Relaxed structures from a DFT study of a Si dangling bond (backed by three C) near the interface of nitrided SiO2 on the polar faces of 4H-SiC

They can include metastable forms and reference structures, such as a clean host or a free molecule. Learned potentials proposed many of the starting structures, and made any amorphous part.

A reaction's end (C83H5N13O63Si122), relaxed in r2SCAN:
286
Lattice="11.0972 0 0 -0.4268 11.089 0 -0.4669 -0.38 26.8402" pbc="T T T"
C 7.975 0.69 0.54
C 2.018 2.055 0.708
C 3.276 7.288 0.695
C 0.198 7.943 0.685
C 10.117 2.936 0.79
C 6.332 6.513 0.759
N 4.995 1.372 0.923
C 1.201 5.054 0.858
N 8.363 8.78 0.891
N 5.395 9.561 0.869
N 2.438 10.245 0.941
N 10.533 10.966 0.896
N 7.084 3.603 0.969
N 4.182 4.28 0.973
N 9.238 5.821 1.01
Si 9.717 1.13 1.302
Si 6.672 1.895 1.344
Si 5.017 7.849 1.281
Si 1.982 8.546 1.333
Si 10.036 9.284 1.293
Si 7.093 10.002 1.254
Si 1.566 0.321 1.355
Si 3.747 2.583 1.36
Si 0.752 3.327 1.418
Si 8.766 4.131 1.428
Si 5.831 4.772 1.433
Si 2.932 5.511 1.421
Si 8.038 7.072 1.409
Si 4.128 10.753 1.359
Si -0.17 6.246 1.464
C 1.567 0.374 3.248
C 9.672 1.128 3.211
C 6.699 1.851 3.24
C 4.982 7.768 3.2
C 1.981 8.493 3.232
C 10.115 9.234 3.211
C 7.117 10.023 3.187
C 4.13 10.728 3.249
C 3.701 2.586 3.259
C 0.734 3.329 3.289
C 8.82 4.082 3.298
C 5.844 4.823 3.302
C 2.87 5.559 3.292
C -0.13 6.282 3.317
C 7.969 7.052 3.284
Si 8.826 10.482 3.844
Si 6.265 0.135 3.876
Si 3.275 0.864 3.89
Si 0.288 1.6 3.881
Si 8.395 2.347 3.887
Si 5.415 3.084 3.896
Si 2.442 3.824 3.91
Si 10.536 4.555 3.92
Si 7.545 5.323 3.921
Si 4.571 6.057 3.903
Si 1.579 6.782 3.907
Si 9.679 7.534 3.906
Si 6.688 8.292 3.861
Si 3.699 9.001 3.863
Si 0.71 9.734 3.872
C 6.263 0.132 5.782
C 3.278 0.867 5.787
C 0.288 1.602 5.777
C 8.4 2.345 5.783
C 5.42 3.087 5.788
C 2.436 3.829 5.796
C 10.537 4.563 5.802
C 7.545 5.318 5.804
C 4.568 6.057 5.794
C 1.576 6.785 5.799
C 9.677 7.532 5.794
C 6.683 8.277 5.772
C 3.699 8.998 5.774
C 0.715 9.731 5.774
C 8.824 10.474 5.754
Si 1.569 0.365 6.397
Si 9.678 1.104 6.392
Si 6.694 1.854 6.414
Si 3.715 2.594 6.409
Si 0.724 3.329 6.406
Si 8.821 4.078 6.405
Si 5.84 4.818 6.419
Si 2.864 5.558 6.414
Si -0.14 6.298 6.409
Si 7.967 7.044 6.416
Si 4.982 7.779 6.416
Si 1.995 8.508 6.42
Si 10.105 9.253 6.409
Si 7.116 9.993 6.404
Si 4.129 10.724 6.411
C 1.572 0.36 8.281
C 9.677 1.099 8.275
C 6.693 1.857 8.308
C 3.72 2.598 8.292
C 0.724 3.332 8.29
C 8.815 4.083 8.281
C 5.835 4.816 8.312
C 2.865 5.557 8.296
C -0.145 6.303 8.289
C 7.968 7.04 8.312
C 4.979 7.773 8.312
C 1.993 8.507 8.323
C 10.106 9.255 8.307
C 7.114 9.99 8.303
C 4.127 10.722 8.313
Si -0.129 -0.11 8.935
Si 7.974 0.624 8.935
Si 4.985 1.361 8.941
Si 2.022 2.074 8.889
Si 10.081 2.833 8.867
Si 7.118 3.587 8.936
Si 4.131 4.322 8.948
Si 1.151 5.09 8.893
Si 9.255 5.8 8.932
Si 6.259 6.542 8.944
Si 8.399 8.768 8.94
Si 5.407 9.491 8.948
Si 3.275 7.275 8.958
Si 0.279 8.017 8.952
Si 2.418 10.231 8.956
C 10.074 2.831 10.719
C -0.122 -0.102 10.845
C 7.975 0.629 10.836
C 4.979 1.36 10.842
C 2.031 2.063 10.753
C 7.124 3.591 10.835
C 1.152 5.103 10.757
C 9.257 5.797 10.837
C 6.26 6.541 10.843
C 8.399 8.775 10.838
C 4.133 4.323 10.861
C 3.265 7.267 10.87
C 0.265 8.014 10.865
C 5.401 9.481 10.854
C 2.411 10.225 10.874
Si 0.719 3.33 11.158
Si 9.697 1.14 11.441
Si 6.687 1.866 11.449
Si 8.853 4.06 11.44
Si 7.975 7.043 11.44
Si 1.577 0.391 11.508
Si 3.69 2.595 11.467
Si 5.851 4.818 11.481
Si 2.832 5.536 11.498
Si -0.135 6.272 11.494
Si 4.971 7.748 11.498
Si 1.968 8.492 11.495
Si 10.102 9.276 11.481
Si 7.106 9.996 11.462
Si 4.127 10.721 11.474
C 0.722 3.324 12.883
C 9.713 1.169 13.343
C 6.671 1.878 13.325
C 7.981 7.054 13.307
C 3.675 2.605 13.379
C 8.89 4.047 13.358
C 5.891 4.829 13.396
C 2.814 5.499 13.444
C 4.952 7.721 13.426
C 1.947 8.483 13.386
C 10.092 9.308 13.393
C 7.097 10.006 13.356
C 4.125 10.706 13.376
C 1.579 0.412 13.507
C -0.144 6.249 13.452
Si 0.346 1.835 13.909
Si 8.396 2.359 13.931
Si 2.2 3.73 13.901
Si -0.386 4.378 13.911
Si 7.65 5.325 13.929
Si 3.661 8.974 13.937
Si 6.246 0.156 13.965
Si 3.322 0.886 14.026
Si 5.408 3.128 13.99
Si 9.657 7.578 13.969
Si 6.685 8.259 13.977
Si 8.792 10.554 13.956
Si 4.543 5.96 14.069
Si 1.551 6.727 14.095
Si 0.691 9.743 14.08
C 0.724 3.291 15.205
O 7.948 5.438 15.542
H 6.692 8.255 15.462
O 8.384 2.208 15.576
O 3.447 8.914 15.573
O 8.55 10.748 15.596
N 6.303 0.409 15.73
O 3.643 0.97 15.653
N 5.369 3.115 15.746
O 4.571 5.7 15.716
N 9.471 7.764 15.681
N 0.685 9.43 15.83
N 1.615 6.795 15.874
Si 7.94 0.777 16.222
Si 5.052 1.498 16.313
H 0.709 3.265 16.294
Si 2.062 8.438 16.313
Si 8.996 6.287 16.438
Si 5.03 4.502 16.744
O 10.379 5.42 16.676
Si 10.424 8.77 16.721
H 4.543 8.967 17.083
Si 0.603 6.249 17.194
H 5.491 10.177 17.22
O 6.183 5.102 17.713
O -0.002 7.675 17.729
O 4.946 9.56 17.735
O 7.925 0.874 17.798
O 3.922 3.954 17.837
O 8.294 6.684 17.799
O 2.513 8.451 17.839
O 4.943 1.561 17.929
O 9.699 9.677 17.856
O 1.167 5.661 18.615
Si 6.938 6.258 18.562
O 0.457 0.557 18.715
O 6.045 7.574 18.696
Si 4.049 2.637 18.793
O 2.59 2.005 19.047
Si 10.087 10.494 19.2
Si 7.732 0.49 19.359
Si 2.519 8.843 19.405
O 2.208 10.428 19.505
O 6.209 10.427 19.536
Si 1.808 0.724 19.596
Si 5.567 8.886 19.564
O 9.188 0.013 19.826
O 7.492 5.668 19.949
Si 0.71 6.376 20.047
O 4.001 8.683 19.983
O 10.173 6.228 20.14
O 1.46 7.83 20.117
O 7.481 1.867 20.155
O 4.714 2.909 20.23
O -0.339 9.785 20.531
Si 8.858 5.517 20.8
O 9.045 3.91 21.02
O 6.257 8.436 21.014
O 1.365 0.879 21.162
Si 7.984 2.748 21.426
O 1.218 5.636 21.402
Si 5.183 2.677 21.761
Si 0.21 10.654 21.816
O 6.608 3.421 21.985
O 5.459 1.121 22.13
O 7.599 10.422 22.117
O 8.581 6.209 22.22
Si 6.575 9.196 22.373
O 8.677 1.809 22.55
O 10.526 -0.025 22.779
O 4.013 3.16 22.756
O 1.287 9.904 22.77
Si 8.973 0.279 23.001
Si 1.3 5.778 23.007
O 5.268 9.81 23.11
O 7.268 8.191 23.405
Si 5.284 0.231 23.47
Si 7.713 6.661 23.481
O 2.341 6.931 23.451
O 1.844 4.377 23.57
O 6.406 5.718 23.674
O -0.101 6.111 23.732
O 3.725 0.245 23.827
Si 3.204 3.672 24.048
Si 2.051 10.372 24.129
O 8.628 -0.039 24.57
O 6.147 0.809 24.742
O 4.59 7.327 24.708
O 4.21 4.69 24.804
Si 5.305 5.875 24.834
O 8.633 6.603 24.794
Si 2.993 7.54 24.789
O 2.588 9.081 24.919
O 1.512 0.144 25.096
O 2.665 2.536 25.071
Si 10.103 6.058 25.082
O -0.049 2.182 25.203
O 8.263 2.331 25.34
O 9.921 4.474 25.447
Si 7.599 0.825 25.492
Si 1.427 1.659 25.666
Si 9.717 2.907 25.806
O 2.513 6.721 26.118
O -0.293 7.132 26.119
O 6.143 5.874 26.212
H 0.775 4.684 26.607

A reaction's end (C83H5N13O63Si122), relaxed in r2SCAN:
286
Lattice="11.0972 0 0 -0.4268 11.089 0 -0.4669 -0.38 26.8402" pbc="T T T"
C 7.983 0.701 0.546
C 2.026 2.06 0.714
C 3.284 7.285 0.694
C 0.206 7.947 0.685
C 10.128 2.938 0.796
C 6.339 6.512 0.753
N 5.003 1.375 0.923
C 1.213 5.057 0.863
N 8.372 8.784 0.885
N 5.403 9.564 0.865
N 2.447 10.248 0.942
N 10.541 10.97 0.896
N 7.092 3.605 0.97
N 4.191 4.282 0.971
N 9.248 5.822 1.004
Si 9.727 1.134 1.308
Si 5.026 7.85 1.278
Si 1.992 8.549 1.33
Si 10.044 9.287 1.294
Si 7.101 10.006 1.253
Si 1.574 0.323 1.359
Si 6.678 1.9 1.351
Si 3.756 2.587 1.362
Si 0.762 3.331 1.425
Si 8.774 4.133 1.429
Si 5.84 4.774 1.434
Si 2.942 5.513 1.426
Si 8.047 7.074 1.402
Si 4.137 10.756 1.36
Si -0.161 6.248 1.464
C 1.575 0.376 3.248
C 9.681 1.131 3.212
C 6.707 1.854 3.242
C 4.991 7.77 3.196
C 1.99 8.494 3.228
C 10.123 9.237 3.208
C 7.126 10.026 3.183
C 4.139 10.73 3.248
C 3.71 2.589 3.258
C 0.743 3.331 3.292
C 8.828 4.085 3.297
C 5.853 4.825 3.3
C 2.879 5.561 3.293
C -0.122 6.285 3.315
C 7.977 7.054 3.276
Si 8.835 10.484 3.843
Si 6.274 0.137 3.876
Si 3.284 0.866 3.889
Si 0.297 1.602 3.883
Si 8.404 2.35 3.888
Si 5.423 3.086 3.897
Si 2.45 3.825 3.911
Si 10.544 4.558 3.92
Si 7.554 5.326 3.919
Si 4.58 6.06 3.902
Si 1.588 6.784 3.905
Si 9.687 7.536 3.903
Si 6.697 8.295 3.857
Si 3.707 9.003 3.861
Si 0.719 9.736 3.871
C 6.273 0.134 5.778
C 3.286 0.87 5.784
C 0.296 1.604 5.776
C 8.408 2.348 5.782
C 5.429 3.09 5.786
C 2.444 3.83 5.794
C 10.545 4.566 5.8
C 7.554 5.321 5.8
C 4.577 6.059 5.79
C 1.584 6.787 5.795
C 9.685 7.534 5.79
C 6.692 8.279 5.766
C 3.708 9 5.769
C 0.723 9.733 5.769
C 8.833 10.477 5.751
Si 1.577 0.367 6.395
Si 9.686 1.106 6.391
Si 6.703 1.856 6.413
Si 3.724 2.596 6.408
Si 0.732 3.331 6.405
Si 8.829 4.081 6.404
Si 5.848 4.82 6.417
Si 2.872 5.559 6.41
Si -0.132 6.301 6.407
Si 7.976 7.047 6.414
Si 4.991 7.78 6.412
Si 2.003 8.51 6.416
Si 10.113 9.255 6.407
Si 7.125 9.995 6.402
Si 4.138 10.726 6.407
C 1.58 0.362 8.276
C 9.685 1.101 8.272
C 6.702 1.858 8.304
C 3.729 2.6 8.287
C 0.731 3.333 8.286
C 8.823 4.086 8.278
C 5.844 4.818 8.306
C 2.873 5.557 8.289
C -0.138 6.306 8.286
C 7.978 7.043 8.308
C 4.989 7.774 8.305
C 2 8.509 8.315
C 10.114 9.258 8.303
C 7.124 9.991 8.297
C 4.135 10.724 8.305
Si -0.121 -0.108 8.932
Si 7.982 0.625 8.933
Si 4.993 1.363 8.936
Si 2.03 2.077 8.885
Si 10.089 2.835 8.866
Si 7.127 3.589 8.934
Si 4.14 4.324 8.944
Si 1.158 5.092 8.888
Si 9.263 5.803 8.932
Si 6.27 6.543 8.939
Si 3.281 7.275 8.946
Si 0.287 8.019 8.948
Si 8.408 8.77 8.939
Si 5.417 9.493 8.94
Si 2.426 10.233 8.949
C 2.039 2.067 10.748
C 10.08 2.833 10.716
C -0.114 -0.099 10.84
C 7.983 0.628 10.834
C 4.988 1.363 10.832
C 7.133 3.593 10.83
C 1.157 5.103 10.75
C 9.265 5.801 10.837
C 6.273 6.541 10.835
C 3.27 7.265 10.849
C 8.41 8.777 10.836
C 5.41 9.482 10.841
C 4.143 4.325 10.854
C 0.273 8.016 10.86
C 2.419 10.227 10.862
Si 0.726 3.332 11.155
Si 9.704 1.142 11.439
Si 6.695 1.869 11.444
Si 8.86 4.062 11.44
Si 7.985 7.047 11.445
Si 1.585 0.393 11.501
Si 3.7 2.598 11.462
Si 5.862 4.819 11.479
Si 2.838 5.537 11.485
Si -0.127 6.275 11.492
Si 4.976 7.746 11.471
Si 1.98 8.491 11.481
Si 10.114 9.28 11.481
Si 7.114 9.994 11.461
Si 4.136 10.724 11.46
C 0.727 3.326 12.88
C 9.718 1.169 13.337
C 6.678 1.879 13.314
C 7.987 7.065 13.32
C 3.684 2.608 13.373
C 8.895 4.05 13.358
C 5.902 4.829 13.397
C 2.818 5.498 13.422
C 4.952 7.714 13.376
C 1.965 8.48 13.367
C 10.111 9.314 13.395
C 7.102 9.993 13.358
C 4.132 10.708 13.355
C 1.589 0.415 13.493
C -0.137 6.253 13.45
Si 0.351 1.835 13.903
Si 8.4 2.359 13.93
Si 2.207 3.732 13.893
Si -0.382 4.381 13.908
Si 7.661 5.332 13.941
Si 3.68 8.974 13.906
Si 6.252 0.155 13.955
Si 3.33 0.886 14.009
Si 5.418 3.126 13.993
Si 4.544 5.957 14.046
Si 9.671 7.59 13.976
Si 6.662 8.244 13.956
Si 8.799 10.554 13.958
Si 1.562 6.725 14.084
Si 0.724 9.74 14.067
C 0.729 3.297 15.201
O 3.536 8.886 15.545
O 3.635 0.963 15.636
O 8.376 2.205 15.57
O 7.977 5.443 15.55
O 6.564 8.12 15.592
O 8.563 10.768 15.591
N 6.296 0.411 15.701
O 4.533 5.681 15.692
N 9.522 7.791 15.692
N 5.367 3.107 15.756
N 0.782 9.418 15.809
N 1.644 6.781 15.866
H 5.689 8.262 15.974
Si 7.918 0.769 16.21
Si 5.052 1.469 16.3
H 0.714 3.271 16.291
Si 2.163 8.416 16.291
Si 8.984 6.335 16.452
Si 5.004 4.503 16.733
O 10.359 5.451 16.71
Si -0.573 8.784 16.704
Si 0.617 6.248 17.183
H 7.262 9.235 17.22
O 6.114 5.188 17.71
O 0.054 7.682 17.73
O 7.886 0.919 17.789
O 3.913 3.939 17.837
O 8.234 6.752 17.792
O 2.628 8.42 17.819
H 7.731 9.359 17.771
O 9.92 9.768 17.828
O 4.896 1.521 17.916
Si 6.864 6.353 18.54
O 1.165 5.651 18.613
O 5.913 7.663 18.726
Si 4.001 2.601 18.764
O 0.238 0.754 18.947
O 2.521 2.007 19.001
Si 10.026 10.509 19.25
Si 7.599 0.378 19.279
O 2.016 10.428 19.32
Si 2.449 8.868 19.35
O 5.969 10.371 19.363
Si 1.721 0.766 19.609
O 8.536 10.763 19.742
Si 5.507 8.851 19.765
O 7.417 5.807 19.953
Si 0.676 6.38 20.021
O 3.915 8.807 20.02
O 10.135 6.215 20.111
O 1.412 7.848 20.081
O 7.437 1.715 20.169
O 4.652 2.819 20.218
O -0.381 9.838 20.593
Si 8.799 5.52 20.751
O 8.93 3.893 20.869
O 1.49 0.844 21.225
O 6.218 8.462 21.155
Si 7.93 2.708 21.358
O 1.191 5.667 21.388
Si 5.136 2.619 21.745
O 6.557 3.381 21.92
Si 0.229 10.677 21.864
O 5.436 1.074 22.156
O 8.578 6.138 22.22
O 7.625 10.426 22.163
O 8.665 1.844 22.52
Si 6.622 9.216 22.51
O 3.984 3.121 22.746
O 10.546 0.071 22.801
O 1.258 9.876 22.828
Si 8.984 0.334 23.017
Si 1.294 5.788 22.992
O 5.333 9.82 23.267
O 2.348 6.928 23.444
Si 5.282 0.243 23.538
O 1.834 4.378 23.54
Si 7.733 6.609 23.491
O 7.349 8.165 23.453
O 6.398 5.707 23.66
O -0.098 6.13 23.73
O 3.72 0.217 23.87
Si 3.184 3.663 24.031
Si 2.042 10.348 24.174
O 8.619 0.01 24.579
O 4.593 7.315 24.695
O 6.135 0.883 24.781
O 4.201 4.678 24.775
Si 5.299 5.858 24.825
O 8.634 6.526 24.81
Si 2.995 7.519 24.793
O 2.585 9.055 24.953
O 1.511 0.128 25.134
O 2.645 2.534 25.06
Si 10.127 6.049 25.091
O -0.055 2.153 25.206
O 8.268 2.37 25.349
Si 7.597 0.869 25.515
O 9.988 4.466 25.457
Si 1.424 1.652 25.678
Si 9.735 2.909 25.818
O 2.528 6.69 26.117
O -0.288 7.144 26.115
O 6.133 5.856 26.204
H 0.792 4.682 26.614

A reaction's end (C83H5N13O63Si122), relaxed in HSE06:
286
Lattice="11.0972 0 0 -0.4268 11.089 0 -0.4669 -0.38 26.8402" pbc="T T T"
C 7.993 0.701 0.564
C 2.037 2.06 0.729
C 3.292 7.289 0.703
C 0.209 7.942 0.691
C 10.137 2.937 0.821
C 6.341 6.515 0.761
N 5.012 1.374 0.948
C 1.22 5.057 0.883
N 8.378 8.785 0.908
N 5.411 9.564 0.89
N 10.549 10.968 0.918
N 7.1 3.605 0.994
N 4.2 4.282 0.994
N 9.252 5.82 1.028
N 2.455 10.247 0.962
Si 9.736 1.131 1.327
Si 5.031 7.852 1.301
Si 1.996 8.547 1.346
Si 10.051 9.285 1.312
Si 7.108 10.005 1.274
Si 1.583 0.322 1.375
Si 6.687 1.9 1.372
Si 3.766 2.587 1.382
Si 0.772 3.33 1.443
Si 2.951 5.514 1.442
Si 8.05 7.074 1.418
Si 4.144 10.755 1.383
Si 8.781 4.133 1.451
Si 5.848 4.775 1.452
Si -0.156 6.246 1.482
C 9.689 1.13 3.228
C 4.997 7.77 3.212
C 1.996 8.494 3.24
C 10.13 9.235 3.221
C 7.134 10.027 3.199
C 1.583 0.376 3.262
C 6.715 1.853 3.258
C 3.718 2.588 3.274
C 0.752 3.33 3.307
C 8.836 4.085 3.315
C 5.861 4.826 3.316
C 2.888 5.562 3.307
C -0.116 6.285 3.331
C 7.982 7.054 3.29
C 4.147 10.73 3.266
Si 6.281 0.137 3.89
Si 3.292 0.866 3.902
Si 0.305 1.601 3.895
Si 8.412 2.349 3.901
Si 5.432 3.087 3.909
Si 2.459 3.826 3.923
Si 10.553 4.557 3.932
Si 7.561 5.326 3.932
Si 4.588 6.061 3.915
Si 1.595 6.784 3.917
Si 9.693 7.535 3.913
Si 6.703 8.295 3.87
Si 3.714 9.002 3.874
Si 0.727 9.735 3.882
Si 8.843 10.483 3.855
C 6.28 0.134 5.788
C 3.295 0.869 5.793
C 0.305 1.603 5.784
C 8.417 2.346 5.79
C 5.437 3.09 5.795
C 2.453 3.83 5.803
C 10.554 4.565 5.808
C 7.562 5.321 5.809
C 4.585 6.06 5.799
C 1.592 6.787 5.803
C 9.692 7.533 5.797
C 6.699 8.279 5.775
C 3.715 9 5.778
C 0.731 9.732 5.777
C 8.841 10.476 5.759
Si 1.586 0.366 6.399
Si 9.694 1.105 6.395
Si 6.712 1.855 6.418
Si 3.733 2.596 6.413
Si 0.741 3.331 6.41
Si 8.837 4.08 6.407
Si 5.857 4.82 6.423
Si 2.881 5.559 6.416
Si -0.123 6.301 6.41
Si 7.983 7.047 6.419
Si 4.999 7.781 6.419
Si 2.012 8.509 6.422
Si 10.122 9.254 6.412
Si 7.133 9.995 6.407
Si 4.146 10.725 6.414
C 1.589 0.361 8.277
C 9.694 1.1 8.272
C 6.711 1.858 8.306
C 3.738 2.6 8.289
C 0.741 3.333 8.289
C 8.831 4.085 8.277
C 5.853 4.817 8.309
C 2.883 5.558 8.292
C -0.129 6.305 8.285
C 7.987 7.041 8.311
C 4.997 7.774 8.309
C 2.01 8.508 8.318
C 10.124 9.257 8.304
C 7.132 9.991 8.299
C 4.144 10.723 8.309
Si -0.112 -0.109 8.931
Si 7.99 0.625 8.931
Si 5.001 1.362 8.936
Si 2.04 2.075 8.883
Si 10.097 2.835 8.861
Si 7.136 3.589 8.932
Si 4.149 4.323 8.944
Si 1.168 5.093 8.885
Si 9.274 5.799 8.928
Si 6.277 6.542 8.938
Si 3.291 7.275 8.949
Si 0.296 8.018 8.947
Si 8.417 8.77 8.936
Si 5.426 9.492 8.942
Si 2.434 10.231 8.95
C 2.05 2.064 10.742
C 10.089 2.833 10.707
C 1.169 5.105 10.745
C -0.105 -0.1 10.833
C 7.992 0.63 10.826
C 4.996 1.362 10.828
C 7.143 3.594 10.825
C 9.278 5.793 10.827
C 6.281 6.54 10.831
C 8.42 8.777 10.828
C 5.42 9.481 10.841
C 4.152 4.325 10.851
C 3.282 7.265 10.851
C 0.283 8.013 10.855
C 2.427 10.225 10.86
Si 0.735 3.331 11.136
Si 9.713 1.144 11.427
Si 6.703 1.87 11.435
Si 8.869 4.056 11.437
Si 8 7.041 11.421
Si 1.593 0.392 11.495
Si 3.708 2.597 11.454
Si 5.87 4.818 11.472
Si 2.848 5.537 11.482
Si -0.117 6.272 11.484
Si 4.987 7.745 11.474
Si 1.99 8.49 11.477
Si 10.124 9.278 11.469
Si 7.126 9.997 11.452
Si 4.143 10.722 11.454
C 0.736 3.327 12.859
C 9.732 1.175 13.315
C 6.684 1.881 13.299
C 8.012 7.049 13.281
C 7.118 10.005 13.345
C 4.138 10.706 13.343
C 3.69 2.611 13.361
C 8.904 4.039 13.359
C 5.911 4.829 13.385
C 2.826 5.497 13.419
C -0.128 6.249 13.44
C 4.968 7.712 13.386
C 1.975 8.477 13.363
C 10.122 9.312 13.377
C 1.595 0.415 13.48
Si 6.255 0.162 13.938
Si 0.358 1.838 13.88
Si 8.404 2.341 13.936
Si 2.212 3.731 13.874
Si -0.374 4.376 13.889
Si 7.671 5.326 13.916
Si 9.682 7.585 13.95
Si 6.702 8.243 13.918
Si 3.691 8.974 13.912
Si 8.821 10.565 13.937
Si 3.337 0.887 13.992
Si 5.424 3.125 13.981
Si 4.554 5.955 14.041
Si 1.568 6.725 14.076
Si 0.731 9.74 14.053
C 0.735 3.298 15.173
H 6.693 8.137 15.384
O 7.959 5.469 15.53
O 3.515 8.904 15.542
O 3.636 0.973 15.614
O 8.364 2.149 15.561
O 8.626 10.786 15.562
N 6.283 0.415 15.672
N 5.366 3.112 15.743
O 4.548 5.679 15.683
N 9.507 7.796 15.67
N 0.77 9.42 15.796
N 1.63 6.783 15.859
Si 7.913 0.7 16.226
Si 5.052 1.474 16.277
H 0.719 3.267 16.261
Si 2.151 8.42 16.282
Si 8.971 6.344 16.433
Si 5.003 4.499 16.726
O 10.33 5.465 16.732
Si -0.58 8.789 16.681
H 6.179 9.28 16.893
H 7.628 8.821 17.102
Si 0.605 6.258 17.178
O 7.036 9.57 17.205
O 6.102 5.198 17.707
O 8.14 6.854 17.707
O 0.045 7.693 17.711
O 7.842 0.999 17.793
O 3.92 3.931 17.834
O 2.608 8.427 17.812
O 9.841 9.721 17.809
O 4.88 1.514 17.89
Si 6.838 6.362 18.542
O 1.153 5.659 18.605
Si 3.985 2.582 18.745
O 5.891 7.654 18.794
O 0.225 0.711 18.87
O 2.497 1.994 18.95
Si 9.99 10.494 19.217
Si 7.569 0.382 19.26
Si 2.435 8.867 19.344
O 2.005 10.424 19.324
O 5.922 10.402 19.454
Si 1.692 0.758 19.563
O 8.508 10.764 19.707
Si 5.486 8.866 19.812
O 7.465 5.791 19.902
Si 0.676 6.378 20.021
O 3.89 8.8 20.026
O 10.14 6.202 20.114
O 1.394 7.849 20.069
O 7.431 1.71 20.174
O 4.611 2.771 20.214
O -0.411 9.858 20.576
Si 8.809 5.507 20.753
O 8.927 3.884 20.884
O 1.436 0.877 21.17
O 6.178 8.464 21.205
Si 7.911 2.704 21.354
O 1.191 5.677 21.392
Si 5.121 2.612 21.737
Si 0.204 10.71 21.837
O 6.533 3.393 21.883
O 5.443 1.086 22.19
O 8.559 6.14 22.208
O 7.645 10.411 22.168
O 8.625 1.848 22.533
Si 6.629 9.222 22.539
O 3.979 3.126 22.741
O 10.535 0.105 22.788
O 1.251 9.935 22.803
Si 8.973 0.344 23.02
Si 1.291 5.783 22.997
O 5.366 9.844 23.318
O 1.835 4.371 23.527
Si 7.735 6.608 23.495
O 2.337 6.919 23.459
O 7.362 8.163 23.466
Si 5.293 0.26 23.571
O 6.4 5.713 23.679
O -0.095 6.114 23.746
O 3.73 0.216 23.887
Si 3.185 3.666 24.027
Si 2.034 10.365 24.162
O 8.609 0.019 24.58
O 4.582 7.321 24.684
O 6.137 0.903 24.816
O 4.197 4.687 24.768
Si 5.291 5.869 24.831
O 8.644 6.515 24.806
Si 2.988 7.527 24.796
O 2.554 9.056 24.926
O 1.517 0.142 25.137
O 2.647 2.547 25.066
Si 10.132 6.045 25.108
O -0.044 2.166 25.232
O 8.284 2.37 25.375
Si 7.604 0.876 25.534
O 9.994 4.469 25.491
Si 1.435 1.661 25.692
Si 9.746 2.912 25.845
O 2.546 6.718 26.139
O -0.295 7.139 26.138
O 6.102 5.874 26.221
H 0.793 4.681 26.635
